Relaxed crystal structures

CsSnI3 (Pnma), relaxed in r2SCAN+rVV10:
{"group": "Pnma", "cell": {"a": 10.391, "b": 4.711, "c": 17.711}, "sites": [["Cs", "4c", 0.4144, 0.25, 0.8307], ["Sn", "4c", 0.1557, 0.25, 0.0617], ["I", "4c", 0.2959, 0.25, 0.2089], ["I", "4c", 0.1652, 0.25, 0.5007], ["I", "4c", 0.0323, 0.25, 0.8816]]}

CsSnI3 (Cmcm), relaxed in r2SCAN+rVV10:
{"group": "Cmcm", "cell": {"a": 4.664, "b": 15.259, "c": 12.256}, "sites": [["Cs", "4c", 0, 0.251, 0.25], ["Sn", "4a", 0, 0, 0], ["I", "4c", 0, 0.9538, 0.25], ["I", "8f", 0, 0.6392, 0.0396]]}

CsSnI3 (R-3c), relaxed in r2SCAN+rVV10:
{"group": "R-3c", "cell": {"a": 8.767, "c": 20.79}, "sites": [["Cs", "6a", 0, 0, 0.25], ["Sn", "6b", 0, 0, 0], ["I", "18e", 0.4465, 0, 0.25]]}

CsSnI3 (C2/m), relaxed in r2SCAN+rVV10:
{"group": "C2/m", "cell": {"a": 18.447, "b": 4.634, "c": 13.495, "beta": 126.14}, "sites": [["Cs", "4i", 0.5884, 0, 0.2636], ["Sn", "4i", 0.3047, 0, 0.1861], ["I", "4i", 0.2864, 0, 0.3886], ["I", "4i", 0.9473, 0, 0.3137], ["I", "4i", 0.3493, 0, 0.9614]]}

CsSnI3 (C2/m), relaxed in r2SCAN:
{"group": "C2/m", "cell": {"a": 18.682, "b": 4.75, "c": 13.489, "beta": 124.2}, "sites": [["Cs", "4i", 0.5805, 0, 0.2689], ["Sn", "4i", 0.2935, 0, 0.1794], ["I", "4i", 0.272, 0, 0.3788], ["I", "4i", 0.9306, 0, 0.3021], ["I", "4i", 0.3515, 0, 0.9588]]}

CsSnI3 (Pnma), relaxed in r2SCAN+rVV10:
{"group": "Pnma", "cell": {"a": 15.677, "b": 4.614, "c": 13.131}, "sites": [["Cs", "4c", 0.1855, 0.75, 0.474], ["Sn", "4c", 0.0535, 0.25, 0.1456], ["I", "4c", 0.0174, 0.25, 0.3659], ["I", "4c", 0.1977, 0.75, 0.1713], ["I", "4c", 0.0835, 0.25, 0.8837]]}

CsSnI3 (C2/m), relaxed in r2SCAN+rVV10:
{"group": "C2/m", "cell": {"a": 22.915, "b": 4.59, "c": 21.167, "beta": 124.06}, "sites": [["Cs", "4i", 0.905, 0, 0.3231], ["Cs", "4i", 0.0478, 0, 0.1538], ["Sn", "4i", 0.2154, 0, 0.0715], ["Sn", "4i", 0.6457, 0, 0.4368], ["I", "4i", 0.2455, 0, 0.2262], ["I", "4i", 0.597, 0, 0.021], ["I", "4i", 0.8277, 0, 0.1114], ["I", "4i", 0.511, 0, 0.2755], ["I", "4i", 0.0916, 0, 0.496], ["I", "4i", 0.2079, 0, 0.3868]]}

CsSnI3 (C2/m), relaxed in r2SCAN+rVV10:
{"group": "C2/m", "cell": {"a": 19.022, "b": 4.618, "c": 10.324, "beta": 99.32}, "sites": [["Cs", "4i", 0.0648, 0, 0.3053], ["Sn", "4i", 0.2987, 0, 0.1602], ["I", "4i", 0.1118, 0, 0.9598], ["I", "4i", 0.2717, 0, 0.6942], ["I", "4i", 0.4129, 0, 0.3847]]}

CsSnI3 (P4/mbm), relaxed in r2SCAN+rVV10:
{"group": "P4/mbm", "cell": {"a": 8.564, "c": 6.259}, "sites": [["Cs", "2c", 0, 0.5, 0.5], ["Sn", "2a", 0, 0, 0], ["I", "2b", 0, 0, 0.5], ["I", "4g", 0.1945, 0.6945, 0]]}
